Relaxed structures from a DFT study of N on O's site in amorphous In-Ga oxide (In:Ga = 1:5)

They can include metastable forms and reference structures, such as a clean host or a free molecule. Learned potentials proposed many of the starting structures, and made any amorphous part.

A periodic cell (Ga60In12NO107, charge -1), relaxed in HSE06:
180
Lattice="12.9771 0 0 0 12.9771 0 0 0 12.9771" pbc="T T T"
Ga 7.925 2.009 0.052
O 6.472 3.218 0.066
Ga 2.642 8.197 0.096
Ga 8.296 9.32 0.147
O 12.342 9.996 0.133
O 4.176 4.348 0.158
O 11.247 5.295 0.189
Ga 11.425 7.219 0.184
O 11.957 2.392 0.289
Ga 12.837 4.071 0.437
In 10.831 11.373 0.489
Ga 4.97 5.936 0.645
O 1.552 3.122 0.684
O 8.378 5.668 0.746
O 2.166 12.734 0.701
O 9.444 2.743 0.947
Ga 2.474 4.847 0.946
O 3.261 6.646 0.862
O 5.045 12.202 0.882
O 9.979 8.044 0.952
Ga 9.802 4.548 1.134
In 7.321 12.069 1.146
O 4.023 1.664 1.185
O 7.459 8.13 1.376
Ga 5.587 2.544 1.533
O 1.963 9.304 1.472
O 8.971 10.575 1.5
O 12.645 7.671 1.567
O 4.775 9.485 1.636
O 6.994 1.235 1.733
Ga 10.94 1.687 1.684
Ga 0.056 9.558 1.866
Ga 2.501 2.324 1.994
O 10.789 12.849 2.013
Ga 8.916 6.981 2.05
O 12.86 4.676 2.237
O 5.592 6.375 2.297
Ga 5.938 8.252 2.345
O 0.322 11.448 2.424
Ga 1.821 12.409 2.447
O 3.071 4.011 2.598
Ga 3.266 9.682 2.688
Ga 4.888 12.322 2.729
O 9.795 5.377 2.814
Ga 0.048 6.429 2.823
O 6.14 3.558 2.945
O 11.317 10.127 2.881
O 6.545 11.531 3
Ga 9.542 9.7 3.077
O 3.276 11.476 3.146
O 1.831 1.128 3.279
O 11.624 2.203 3.296
O 1.855 6.285 3.259
Ga 11.745 11.91 3.455
O 9.061 7.994 3.627
Ga 5.846 5.181 3.712
O 5.014 0.804 3.793
In 7.078 1.855 3.872
O 8.973 2.583 3.88
O 3.67 8.495 4.01
O 0.797 8.763 4.006
O 6.29 8.557 4.087
In 12.438 3.93 4.156
Ga 2.655 4.859 4.23
O 7.391 5.859 4.513
O 12.246 6.045 4.456
Ga 2.142 7.62 4.51
O 8.917 10.648 4.547
Ga 10.38 1.744 4.744
In 9.175 4.654 4.705
Ga 7.275 11.485 4.688
O 1.421 3.567 4.834
O 4.405 5.152 4.83
O 10.845 12.924 4.781
Ga 7.681 7.666 4.894
O 12.818 11.441 5.04
Ga 1.595 1.722 5.076
O 7.566 0.274 5.169
Ga 4.967 9.067 5.421
Ga 0.013 9.667 5.374
O 10.908 3.49 5.508
Ga 4.788 1.052 5.592
O 5.873 2.523 5.579
O 6.056 10.651 5.705
O 2.324 6.333 5.822
O 0.088 1.268 5.992
Ga 11.68 6.83 6.031
O 11.488 8.682 5.964
O 3.023 1.302 6.116
Ga 11.877 12.462 6.301
O 8.372 3.719 6.353
O 8.178 8.472 6.427
N 3.647 9.98 6.398
O 10.12 5.962 6.476
O 5.58 7.609 6.524
In 9.372 10.087 6.543
O 9.878 1.384 6.691
In 4.343 6.011 6.785
Ga 8.23 0.587 6.884
Ga 6.755 3.227 6.996
O 0.852 9.635 7.029
O 5.013 12.965 7.056
Ga 10.045 3.165 7.236
O 11.008 11.016 7.203
Ga 4.838 11.15 7.17
O 12.808 6.461 7.42
O 8.261 11.815 7.354
O 5.732 4.58 7.749
Ga 1.568 6.095 7.695
Ga 2.579 9.313 7.685
Ga 0.073 1.653 7.825
O 3.01 4.814 7.927
Ga 3.322 0.782 7.993
O 7.301 1.742 8.036
In 6.88 8.36 8.12
In 12.092 9.493 8.132
O 12.358 12.933 8.059
O 11.834 3.004 8.152
O 2.665 7.494 8.171
Ga 9.804 6.063 8.311
O 5.893 10.299 8.492
O 1.752 1.83 8.562
O 8.133 6.686 8.587
O 4.524 1.998 8.726
O 9.274 4.039 8.704
O 3.164 12.114 8.729
O 10.751 7.952 8.822
Ga 7.434 11.175 8.861
Ga 4.048 3.747 9.037
O 8.502 9.684 8.985
In 6.766 5.436 9.419
O 5.706 7.264 9.515
O 2.891 9.529 9.545
O 11.14 5.546 9.602
O 0.31 8.616 9.615
O 0.955 6.121 9.734
Ga 11.861 3.876 9.778
Ga 12.223 7.032 9.766
Ga 11.858 12.428 9.765
In 6.294 1.375 9.871
Ga 2.069 7.854 10.033
O 11.683 10.592 10.059
O 7.375 12.47 10.141
O 5.531 3.964 10.246
Ga 2.864 11.208 10.276
O 12.854 0.996 10.417
Ga 1.585 2.143 10.418
In 9.862 9.047 10.45
O 10.348 0.243 10.542
Ga 9.009 3.506 10.455
O 2.97 3.582 10.63
O 0.437 3.623 10.714
O 3.207 6.548 10.894
O 10.699 3.022 10.953
Ga 1.822 5.065 10.992
O 8.182 5.093 10.956
Ga 4.8 7.453 11.049
O 7.948 2.15 11.065
O 1.157 11.228 11.111
Ga 8.864 12.399 11.225
Ga 0.049 9.643 11.337
O 11.556 7.884 11.438
O 2.29 0.843 11.489
O 5.028 1.421 11.581
Ga 11.511 1.455 11.647
O 8.389 8.11 11.665
O 4.018 11.578 11.677
Ga 4.946 3.269 11.841
O 1.403 8.381 11.795
O 9.474 10.694 11.856
Ga 7.852 6.427 12.164
O 5.967 6.52 12.217
O 4.225 8.822 12.154
Ga 0.962 12.703 12.231
Ga 3.833 0.305 12.625
O 12.117 12.813 12.564
O 1.113 5.374 12.703
Ga 4.99 10.44 12.843
O 6.833 10.489 12.768
O 8.561 0.204 12.863
